Relaxed structures: P4132 Mo3Al2C(100) on Im-3m Ta(110)

2 cells of Mo3Al2C(100) on 12 of Ta(110), with [01-1] along [1-10]; the film is strained by +2.1% and −3.8% in the plane and +1.2% along its normal. The learned potential PET-MAD placed the film on the substrate, for up to three pairs of terminations. DFT then relaxed up to 6 Å on each side of the interface, with the rest of the substrate held and the rest of the film rigid, and the same atoms of each slab alone.

The interface (28 Al, 14 C, 42 Mo and 60 Ta atoms), relaxed in r2SCAN+rVV10:
144
Lattice="-7.6072 5.3791 0 -5.7054 -8.0687 0 0 0 35.84" pbc="T T F"
Ta -6.656 -5.382 6.691
Ta -10.459 -2.692 6.691
Ta -7.607 -2.692 6.691
Ta -4.754 -2.692 6.691
Ta -11.41 -0.003 6.691
Ta -8.557 -0.003 6.691
Ta -5.705 -0.003 6.691
Ta -2.852 -0.003 6.691
Ta -9.508 2.687 6.691
Ta -6.656 2.687 6.691
Ta -3.803 2.687 6.691
Ta -7.607 5.377 6.691
Ta -4.754 -6.725 8.896
Ta -8.558 -4.035 8.896
Ta -5.705 -4.035 8.896
Ta -2.852 -4.035 8.896
Ta -9.509 -1.346 8.896
Ta -6.656 -1.346 8.896
Ta -3.803 -1.346 8.896
Ta -0.951 -1.346 8.896
Ta -7.607 1.344 8.896
Ta -4.754 1.344 8.896
Ta -1.902 1.344 8.896
Ta -5.705 4.034 8.896
Ta -6.656 -5.379 11.261
Ta -3.804 -5.379 11.261
Ta -10.46 -2.69 11.261
Ta -7.607 -2.69 11.261
Ta -4.755 -2.69 11.261
Ta -1.902 -2.69 11.261
Ta -8.558 0 11.261
Ta -5.705 0 11.261
Ta -2.853 0 11.261
Ta 0 0 11.261
Ta -6.656 2.69 11.261
Ta -3.804 2.69 11.261
Ta -8.596 -4.046 13.518
Ta -6.651 -1.378 13.512
Ta -9.522 -1.341 13.537
Ta -3.765 -1.336 13.512
Ta -7.628 1.314 13.524
Ta -4.755 1.332 13.517
Ta -5.743 4.062 13.523
Ta -7.592 -6.685 13.583
Ta -4.767 -6.715 13.609
Ta -5.707 -4.076 13.565
Ta -0.938 -1.314 13.608
Ta -10.441 1.346 13.593
Ta -4.625 -2.592 15.739
Ta -6.769 2.594 15.715
Ta -7.59 -2.81 15.752
Ta -10.449 -2.674 15.85
Ta -5.696 -0.121 15.831
Ta -8.535 -0.11 15.945
Ta -2.734 0.114 15.872
Ta -4.035 2.691 15.87
Ta -3.843 -5.259 16.041
Ta -6.842 -5.364 16.143
Ta -13.17 -2.533 16.087
Ta -9.477 2.626 16.077
C -9.739 0.741 17.423
C -2.912 1.86 17.423
Mo -5.658 -3.006 17.948
Mo -6.154 3.832 17.942
Al -1.371 -0.932 18.103
Mo -4.094 -0.234 18.066
Al -6.603 1.063 18.11
Al -7.9 -1.796 18.157
Mo -10.57 -1.352 18.196
Mo -9.184 -4.221 18.348
Al -5.326 -5.584 18.454
Mo -3.04 -3.298 18.66
Mo -7.758 -6.505 19.229
C -10.782 -3.2 19.334
C -4.441 -1.918 19.318
Mo -8.779 0.228 19.45
Al -7.885 2.798 19.731
Mo -12.782 -2.461 19.834
Al -7.037 -3.836 19.901
Mo -6.111 -0.923 19.965
Al -4.667 1.357 20.28
Mo -2.852 -0.964 20.481
Mo -9.362 -2.349 20.584
Al -11.221 -0.071 20.563
C -1.342 0.475 20.965
C -7.928 -0.781 21.052
Mo -4.743 -3.03 21.183
Mo -5.63 3.733 21.157
Al -8.742 -4.943 21.385
Al -9.68 1.917 21.36
Mo -6.091 -5.786 21.614
Mo -7.045 1.073 21.678
Mo -8.131 4.349 22.217
Mo -7.153 -2.294 22.295
Al -11.557 -1.91 22.347
Al -4.859 -0.487 22.313
Mo -9.195 -0.5 22.724
C -5.837 -3.894 22.756
Mo -2.48 0.779 22.785
C -6.728 2.898 22.794
Al -9.652 -3.318 23.206
Al -2.996 -1.974 23.206
Mo -3.929 -4.687 23.315
Mo -4.88 2.037 23.315
Mo -7.38 -4.732 23.931
Mo -8.331 1.991 23.931
Al -5.744 -6.91 24.092
Al -6.695 -0.186 24.092
Mo -5.411 -2.609 24.499
C -9.832 0.5 24.541
C -3.175 1.845 24.541
Mo -6.362 4.115 24.499
Al -8.097 -2.202 24.868
Al -1.441 -0.857 24.868
Mo -10.7 -1.441 25.03
Mo -4.044 -0.096 25.03
Mo -9.567 -4.52 25.633
Mo -2.91 -3.175 25.633
Al -5.138 -5.137 25.824
Al -6.089 1.587 25.824
Mo -7.657 -6.486 26.237
Mo -8.608 0.238 26.237
C -11.031 -3.081 26.269
C -4.375 -1.736 26.269
Al -7.128 -3.794 26.613
Al -8.079 2.93 26.613
Mo -12.987 -2.428 26.684
Mo -6.331 -1.083 26.684
Mo -9.295 -2.218 27.37
Mo -2.638 -0.874 27.37
Mo -4.721 -3.172 27.685
Mo -5.672 3.552 27.685
Al -10.985 -0.123 27.77
Al -4.328 1.222 27.77
C -8.014 -0.732 28.111
C -1.358 0.612 28.111
Mo -6.09 -5.708 28.372
Mo -7.041 1.016 28.372
Al -8.704 -4.604 28.499
Al -9.655 2.119 28.499
Mo -6.942 -2.383 28.862
Mo -7.893 4.341 28.862
Al -11.442 -2.255 29.179
Al -4.785 -0.91 29.179

The strained slab of P4132 Mo3Al2C(100) alone (28 Al, 14 C and 42 Mo atoms), relaxed in r2SCAN+rVV10:
84
Lattice="-7.6072 5.3791 0 -5.7054 -8.0687 0 0 0 25.6" pbc="T T F"
C -9.567 0.263 7.08
Al -8.063 -1.944 7.241
Mo -5.484 -2.829 7.29
Al -1.345 -0.59 7.259
Mo -6.36 4.216 7.285
Mo -3.911 -0.321 7.597
Mo -10.629 -1.281 7.7
C -3.95 1.674 7.744
Al -6.041 1.593 7.912
Al -5.312 -5.347 8.065
Mo -9.688 -4.443 8.103
Mo -3.086 -3.651 8.072
Mo -7.755 -6.429 8.696
C -4.314 -1.984 8.696
Mo -8.414 0.381 8.692
C -10.99 -3.021 8.845
Al -7.142 -3.751 9.049
Al -8.032 2.996 8.997
Mo -6.189 -1.013 9.106
Mo -12.923 -2.389 9.217
Mo -2.754 -1.02 9.773
Mo -9.328 -2.193 9.858
Al -4.419 1.267 9.935
Al -11.12 -0.086 10.004
Mo -4.715 -3.123 10.434
C -7.89 -0.732 10.411
C -1.378 0.575 10.372
Mo -5.636 3.711 10.466
Al -9.601 1.904 10.736
Al -8.685 -4.801 10.755
Mo -6.077 -5.71 10.996
Mo -6.923 1.093 10.975
Mo -7.124 -2.307 11.607
Mo -8.134 4.426 11.595
Al -11.558 -1.927 11.717
Al -4.902 -0.598 11.66
C -5.799 -3.857 12.115
Mo -9.126 -0.514 12.131
Mo -2.543 0.795 12.113
C -6.753 2.907 12.114
Al -9.639 -3.303 12.557
Al -2.983 -1.958 12.557
Mo -3.916 -4.672 12.666
Mo -4.867 2.052 12.666
Mo -7.367 -4.717 13.282
Mo -8.318 2.006 13.282
Al -5.731 -6.895 13.443
Al -6.682 -0.171 13.443
Mo -5.398 -2.594 13.85
Mo -6.349 4.13 13.85
C -9.818 0.516 13.892
C -3.162 1.86 13.892
Al -8.084 -2.187 14.219
Al -1.427 -0.842 14.219
Mo -10.687 -1.426 14.381
Mo -4.031 -0.081 14.381
Mo -9.553 -4.505 14.984
Mo -2.897 -3.16 14.984
Al -5.125 -5.122 15.175
Al -6.076 1.602 15.175
Mo -7.643 -6.471 15.588
C -11.018 -3.066 15.62
C -4.362 -1.721 15.62
Mo -8.594 0.253 15.588
Al -7.115 -3.779 15.964
Mo -12.973 -2.413 16.035
Mo -6.317 -1.068 16.035
Al -8.066 2.945 15.964
Mo -9.281 -2.203 16.721
Mo -2.625 -0.858 16.721
Mo -4.708 -3.157 17.036
Mo -5.659 3.567 17.036
Al -10.971 -0.108 17.12
Al -4.315 1.237 17.12
C -8.001 -0.717 17.462
C -1.345 0.627 17.462
Mo -6.077 -5.693 17.723
Mo -7.027 1.031 17.723
Al -8.69 -4.589 17.85
Al -9.641 2.135 17.85
Mo -6.929 -2.368 18.213
Mo -7.88 4.356 18.213
Al -11.429 -2.24 18.53
Al -4.772 -0.895 18.53

The interface (28 Al, 14 C, 42 Mo and 60 Ta atoms), relaxed in r2SCAN+rVV10:
144
Lattice="-7.6072 5.3791 0 -5.7054 -8.0687 0 0 0 35.84" pbc="T T F"
Ta -6.656 -5.382 6.873
Ta -10.459 -2.692 6.873
Ta -7.607 -2.692 6.873
Ta -4.754 -2.692 6.873
Ta -11.41 -0.003 6.873
Ta -8.557 -0.003 6.873
Ta -5.705 -0.003 6.873
Ta -2.852 -0.003 6.873
Ta -9.508 2.687 6.873
Ta -6.656 2.687 6.873
Ta -3.803 2.687 6.873
Ta -7.607 5.377 6.873
Ta -4.754 -6.725 9.079
Ta -8.558 -4.035 9.079
Ta -5.705 -4.035 9.079
Ta -2.852 -4.035 9.079
Ta -9.509 -1.346 9.079
Ta -6.656 -1.346 9.079
Ta -3.803 -1.346 9.079
Ta -0.951 -1.346 9.079
Ta -7.607 1.344 9.079
Ta -4.754 1.344 9.079
Ta -1.902 1.344 9.079
Ta -5.705 4.034 9.079
Ta -6.656 -5.379 11.443
Ta -3.804 -5.379 11.443
Ta -10.46 -2.69 11.443
Ta -7.607 -2.69 11.443
Ta -4.755 -2.69 11.443
Ta -1.902 -2.69 11.443
Ta -8.558 0 11.443
Ta -5.705 0 11.443
Ta -2.853 0 11.443
Ta 0 0 11.443
Ta -6.656 2.69 11.443
Ta -3.804 2.69 11.443
Ta -7.606 -6.678 13.71
Ta -4.724 -6.669 13.694
Ta -11.393 -4.018 13.73
Ta -5.766 -4.027 13.653
Ta -3.802 -1.281 13.662
Ta -7.641 1.332 13.702
Ta -8.558 4.028 13.697
Ta -8.589 -4.039 13.8
Ta -2.851 -4.008 13.78
Ta -9.537 -1.347 13.769
Ta -6.703 -1.316 13.75
Ta -4.777 1.345 13.802
Ta -13.23 -2.653 15.844
Ta -4.79 -2.645 15.774
Ta -6.754 2.559 15.926
Ta -8.684 0.089 16.042
Ta -2.83 0.153 16.042
Ta -6.622 -5.28 16.094
Ta -3.757 -5.227 16.19
Ta -10.512 -2.67 16.222
Ta -7.742 -2.652 16.2
Ta -5.657 -0.088 16.229
Ta -3.878 2.671 16.262
Ta -2.012 -2.424 16.446
C -3.93 -1.456 17.338
Mo -6.964 3.952 18.017
Mo -5.885 -2.867 18.056
Al -1.061 0.744 18.105
C -11.323 -2.573 18.217
Al -7.385 -0.635 18.222
Mo -7.889 -4.925 18.518
Al -5.713 1.622 18.476
Mo -8.589 1.677 18.454
Al -5.063 -5.411 18.591
Mo -10.142 -0.98 18.688
Mo -3.599 0.076 18.755
Mo -3.575 -2.807 19.143
Mo -10.226 -4.055 19.416
Al -8.073 -2.534 19.638
Al -1.429 -1.255 19.663
C -10.026 0.947 19.849
C -3.466 2.23 19.882
Mo -12.319 -2.384 20.119
Mo -5.657 -1.082 20.182
Al -6.182 -3.99 20.489
Al -7.052 2.765 20.458
Mo -7.401 -6.73 20.6
Mo -8.282 0.041 20.663
Mo -3.785 -5.294 21.169
Mo -4.766 1.436 21.213
Al -9.878 -2.104 21.34
Al -3.238 -0.806 21.342
C -5.48 -6.688 21.688
Mo -8.615 -4.518 21.726
C -6.398 0.011 21.71
Mo -9.552 2.202 21.684
Al -11.3 -4.09 22.127
Al -4.634 -2.794 22.105
Mo -7.274 -1.959 22.3
Mo -0.644 -0.606 22.295
Mo -6.191 -5.236 22.945
Mo -7.161 1.477 22.963
Al -9.417 -0.299 23.07
Al -2.758 1.045 23.058
C -7.602 -3.773 23.479
Mo -11.825 -1.683 23.476
Mo -5.169 -0.338 23.476
C -8.552 2.95 23.479
Al -3.718 -4.309 23.904
Al -4.669 2.415 23.904
Mo -9.428 -2.918 24.005
Mo -2.771 -1.573 24.005
Mo -6.008 -2.879 24.612
Mo -6.958 3.845 24.612
Al -7.628 -0.677 24.803
Al -0.972 0.668 24.803
Mo -7.978 -5.003 25.188
C -11.083 -2.746 25.234
C -4.426 -1.401 25.234
Mo -8.929 1.721 25.188
Al -5.288 -5.4 25.586
Al -6.239 1.324 25.586
Mo -10.279 -0.74 25.722
Mo -3.623 0.605 25.722
Mo -10.427 -4.461 26.315
Mo -3.77 -3.116 26.315
Al -8.209 -2.466 26.477
Al -1.552 -1.121 26.477
Mo -12.334 -2.494 26.839
Mo -5.677 -1.149 26.839
C -9.969 0.77 27.082
C -3.313 2.114 27.082
Al -6.258 -3.868 27.356
Al -7.209 2.856 27.356
Mo -7.048 -6.526 27.467
Mo -7.999 0.198 27.467
Mo -4.217 -5.391 28.064
Mo -5.168 1.333 28.064
Mo -8.709 -4.363 28.244
Mo -9.659 2.361 28.244
Al -9.875 -1.855 28.429
Al -3.219 -0.51 28.429
C -5.333 -6.919 28.741
C -6.284 -0.195 28.741
Al -11.264 -4.132 29.013
Al -4.607 -2.788 29.013
Mo -7.177 -1.924 28.961
Mo -0.52 -0.58 28.961

The strained slab of P4132 Mo3Al2C(100) alone (28 Al, 14 C and 42 Mo atoms), relaxed in r2SCAN+rVV10:
84
Lattice="-7.6072 5.3791 0 -5.7054 -8.0687 0 0 0 25.6" pbc="T T F"
Al -6.818 -7.252 7.135
Al -7.769 -0.528 7.135
Mo -6.098 -2.705 7.263
Mo -7.048 4.019 7.263
C -11.379 -2.675 7.542
C -4.723 -1.33 7.542
Al -5.078 -5.197 7.809
Al -6.029 1.526 7.809
Mo -7.794 -4.884 7.996
Mo -8.745 1.839 7.997
Mo -10.34 -1.083 8.238
Mo -3.684 0.262 8.238
Mo -10.349 -4.134 8.768
Mo -3.692 -2.789 8.769
Al -8.177 -2.438 8.875
Al -1.521 -1.093 8.875
C -10.137 0.933 9.198
C -3.48 2.278 9.199
Mo -12.46 -2.386 9.38
Mo -5.804 -1.041 9.38
Al -6.195 -3.823 9.759
Al -7.146 2.901 9.759
Mo -7.29 -6.563 9.861
Mo -8.241 0.161 9.861
Mo -3.883 -5.217 10.538
Mo -4.834 1.507 10.538
Al -9.926 -2.078 10.68
Al -3.27 -0.733 10.68
C -5.479 -6.66 11.027
C -6.43 0.065 11.027
Mo -8.637 -4.455 11.052
Mo -9.588 2.269 11.052
Al -11.354 -4.045 11.447
Al -4.698 -2.701 11.447
Mo -7.337 -1.874 11.62
Mo -0.68 -0.53 11.62
Mo -6.267 -5.21 12.281
Mo -7.218 1.514 12.281
Al -9.441 -0.22 12.375
Al -2.785 1.125 12.375
C -7.64 -3.704 12.8
Mo -11.864 -1.613 12.797
Mo -5.208 -0.268 12.797
C -8.591 3.02 12.8
Al -3.757 -4.239 13.225
Al -4.708 2.485 13.225
Mo -9.466 -2.848 13.326
Mo -2.81 -1.503 13.326
Mo -6.046 -2.809 13.933
Mo -6.997 3.915 13.933
Al -6.716 -7.331 14.124
Al -7.667 -0.607 14.124
Mo -8.017 -4.933 14.509
Mo -8.968 1.791 14.509
C -11.122 -2.676 14.555
C -4.465 -1.331 14.555
Al -5.327 -5.33 14.908
Al -6.278 1.393 14.908
Mo -10.318 -0.67 15.043
Mo -3.662 0.675 15.043
Mo -10.466 -4.391 15.636
Mo -3.809 -3.046 15.636
Al -8.247 -2.396 15.798
Al -1.591 -1.052 15.798
Mo -12.372 -2.424 16.16
Mo -5.716 -1.079 16.16
C -10.008 0.839 16.404
C -3.352 2.184 16.404
Al -6.297 -3.798 16.677
Al -7.248 2.926 16.677
Mo -7.087 -6.457 16.789
Mo -8.038 0.267 16.789
Mo -4.256 -5.321 17.385
Mo -5.207 1.403 17.385
Mo -8.747 -4.293 17.566
Mo -2.091 -2.948 17.566
Al -9.914 -1.785 17.75
Al -3.257 -0.44 17.75
C -5.372 -6.849 18.063
C -6.323 -0.125 18.063
Al -11.302 -4.063 18.334
Al -4.646 -2.718 18.334
Mo -7.215 -1.855 18.283
Mo -0.559 -0.51 18.283

The interface (28 Al, 14 C, 42 Mo and 60 Ta atoms), relaxed in r2SCAN+rVV10:
144
Lattice="-7.6072 5.3791 0 -5.7054 -8.0687 0 0 0 35.84" pbc="T T F"
Ta -6.656 -5.382 6.797
Ta -10.459 -2.692 6.797
Ta -7.607 -2.692 6.797
Ta -4.754 -2.692 6.797
Ta -11.41 -0.003 6.797
Ta -8.557 -0.003 6.797
Ta -5.705 -0.003 6.797
Ta -2.852 -0.003 6.797
Ta -9.508 2.687 6.797
Ta -6.656 2.687 6.797
Ta -3.803 2.687 6.797
Ta -7.607 5.377 6.797
Ta -4.754 -6.725 9.002
Ta -8.558 -4.035 9.002
Ta -5.705 -4.035 9.002
Ta -2.852 -4.035 9.002
Ta -9.509 -1.346 9.002
Ta -6.656 -1.346 9.002
Ta -3.803 -1.346 9.002
Ta -0.951 -1.346 9.002
Ta -7.607 1.344 9.002
Ta -4.754 1.344 9.002
Ta -1.902 1.344 9.002
Ta -5.705 4.034 9.002
Ta -6.656 -5.379 11.367
Ta -3.804 -5.379 11.367
Ta -10.46 -2.69 11.367
Ta -7.607 -2.69 11.367
Ta -4.755 -2.69 11.367
Ta -1.902 -2.69 11.367
Ta -8.558 0 11.367
Ta -5.705 0 11.367
Ta -2.853 0 11.367
Ta 0 0 11.367
Ta -6.656 2.69 11.367
Ta -3.804 2.69 11.367
Ta -11.404 -4.036 13.546
Ta -5.657 -3.979 13.561
Ta -7.674 1.275 13.57
Ta -4.757 -6.684 13.681
Ta -8.547 -4.011 13.665
Ta -2.864 -4.011 13.74
Ta -9.539 -1.354 13.677
Ta -3.745 -1.299 13.725
Ta -4.739 1.279 13.675
Ta -1.88 1.321 13.687
Ta -8.541 4.051 13.676
Ta -6.667 -1.366 13.774
Ta -6.698 -5.126 15.713
Ta -6.606 2.493 15.652
Ta -10.52 -2.848 15.868
Ta -4.567 -2.624 15.905
Ta -8.742 -0.033 15.879
Ta -3.864 2.62 15.963
Ta -13.255 -2.613 16.072
Ta -9.3 2.874 16.109
Ta -5.747 -0.128 16.227
Ta -2.808 0.123 16.207
Ta -3.891 -5.456 16.273
Ta -7.798 -2.605 16.37
Al -7.704 1.199 17.838
Mo -5.808 -3.589 17.935
Mo -6.574 3.585 17.858
Al -6.55 -6.192 17.988
Mo -9.185 -4.439 18.368
Mo -2.727 -3.369 18.405
Al -11.092 -2.249 18.396
Al -4.263 -1.159 18.353
C -8.642 3.362 18.565
C -7.739 -2.915 18.679
Mo -5.252 1.415 18.692
Al -9.347 -0.412 19.041
Mo -4.408 -5.34 19.305
Mo -6.816 -1.136 19.261
Al -2.764 0.881 19.281
Mo -0.22 -0.124 19.527
Mo -6.924 -4.442 20.187
Mo -7.784 2.183 20.198
Al -4.65 -2.84 20.289
Al -5.564 3.88 20.251
Mo -2.237 -1.57 20.466
C -6.361 0.724 20.521
C -5.728 -6.209 20.593
Mo -8.909 -2.763 20.553
Al -10.283 1.079 21.041
Mo -4.642 -0.237 21.121
Al -3.672 2.461 21.052
Mo -11.369 -1.663 21.203
Mo -7.153 -7.018 21.831
Mo -7.946 -0.253 21.788
Al -6.448 -2.442 21.977
Al -7.389 4.223 22.01
Mo -5.166 -4.887 22.348
C -9.507 -1.717 22.3
C -2.835 -0.524 22.319
Mo -6.142 1.786 22.478
Al -7.851 -4.457 22.758
Al -8.827 2.24 22.755
Mo -10.45 -3.614 22.924
Mo -3.803 -2.295 22.913
Mo -10.304 -0.217 23.57
Mo -3.647 1.128 23.57
Al -12.552 -1.996 23.678
Al -5.895 -0.652 23.678
C -4.106 -4.17 24.079
Mo -8.328 -2.042 24.116
Mo -1.671 -0.698 24.116
C -5.057 2.554 24.079
Al -6.864 -6.012 24.508
Al -7.814 0.712 24.508
Mo -5.871 -3.258 24.644
Mo -6.822 3.466 24.644
Mo -9.207 -4.642 25.215
Mo -2.55 -3.297 25.215
Al -10.811 -2.393 25.436
Al -4.155 -1.048 25.436
C -7.6 -3.137 25.75
C -8.551 3.587 25.75
Mo -4.453 -5.372 25.856
Mo -5.404 1.351 25.856
Al -9.386 -0.343 26.196
Al -2.73 1.002 26.196
Mo -5.824 -7.849 26.417
Mo -6.775 -1.125 26.417
Mo -6.907 -4.714 26.974
Mo -7.858 2.01 26.974
Al -4.721 -2.814 27.221
Al -5.672 3.91 27.221
Mo -8.932 -2.848 27.287
Mo -2.275 -1.503 27.287
C -5.453 -6.241 27.646
C -6.404 0.483 27.646
Al -9.283 -5.462 28.055
Mo -10.999 -1.383 28.142
Mo -4.342 -0.038 28.142
Al -10.234 1.262 28.055
Mo -8.157 -0.378 28.62
Mo -1.501 0.967 28.62
Mo -5.068 -4.788 28.9
Mo -6.019 1.936 28.9
Al -6.879 -2.789 28.999
Al -7.83 3.935 28.999
C -9.218 -1.923 29.096
C -2.562 -0.578 29.096

The strained slab of P4132 Mo3Al2C(100) alone (28 Al, 14 C and 42 Mo atoms), relaxed in r2SCAN+rVV10:
84
Lattice="-7.6072 5.3791 0 -5.7054 -8.0687 0 0 0 25.6" pbc="T T F"
Al -6.498 -6.061 7.069
Al -7.448 0.663 7.07
Mo -5.874 -3.549 7.381
Mo -6.824 3.175 7.381
Al -11.068 -2.44 7.723
Al -4.412 -1.095 7.723
Mo -9.122 -4.563 7.886
Mo -2.465 -3.219 7.887
C -7.766 -3.031 8.071
C -8.717 3.693 8.071
Al -9.349 -0.451 8.477
Al -2.693 0.895 8.478
Mo -4.372 -5.29 8.557
Mo -5.323 1.435 8.557
Mo -6.809 -1.365 8.949
Mo -0.153 -0.019 8.949
Mo -6.859 -4.436 9.548
Mo -7.811 2.289 9.548
Al -4.601 -2.839 9.65
Al -5.552 3.886 9.651
C -5.616 -6.14 9.937
Mo -8.936 -2.809 9.927
Mo -2.28 -1.464 9.927
C -6.568 0.583 9.936
Al -10.263 1.097 10.421
Al -3.607 2.442 10.421
Mo -11.307 -1.634 10.599
Mo -4.651 -0.29 10.599
Mo -7.061 -6.984 11.204
Mo -8.011 -0.26 11.204
Al -6.42 -2.471 11.411
Al -7.371 4.253 11.411
Mo -5.116 -4.867 11.713
C -9.486 -1.782 11.73
C -2.829 -0.437 11.73
Mo -6.066 1.857 11.712
Al -7.837 -4.467 12.157
Al -8.787 2.257 12.157
Mo -10.436 -3.659 12.306
Mo -3.78 -2.314 12.305
Mo -10.284 -0.214 12.975
Mo -3.627 1.131 12.975
Al -12.532 -1.993 13.082
Al -5.875 -0.648 13.082
C -4.086 -4.167 13.484
Mo -8.308 -2.039 13.521
Mo -1.651 -0.695 13.521
C -5.037 2.557 13.484
Al -6.844 -6.009 13.913
Al -7.795 0.715 13.913
Mo -5.851 -3.255 14.049
Mo -6.802 3.469 14.049
Mo -9.187 -4.639 14.62
Mo -2.53 -3.294 14.62
Al -10.791 -2.39 14.84
Al -4.135 -1.045 14.84
C -7.58 -3.134 15.155
C -8.531 3.59 15.155
Mo -4.433 -5.369 15.261
Mo -5.384 1.355 15.261
Al -9.366 -0.34 15.601
Al -2.71 1.005 15.601
Mo -5.804 -7.846 15.822
Mo -6.755 -1.122 15.822
Mo -6.887 -4.711 16.379
Mo -7.838 2.013 16.379
Al -4.701 -2.811 16.625
Al -5.652 3.913 16.625
Mo -8.912 -2.845 16.692
Mo -2.256 -1.5 16.692
C -5.433 -6.237 17.05
C -6.384 0.486 17.05
Al -9.263 -5.459 17.46
Mo -10.979 -1.379 17.546
Mo -4.322 -0.035 17.546
Al -10.214 1.265 17.46
Mo -8.137 -0.375 18.025
Mo -1.481 0.97 18.025
Mo -5.048 -4.785 18.304
Mo -5.999 1.939 18.304
Al -6.859 -2.785 18.404
Al -7.81 3.938 18.404
C -9.198 -1.92 18.501
C -2.542 -0.575 18.501
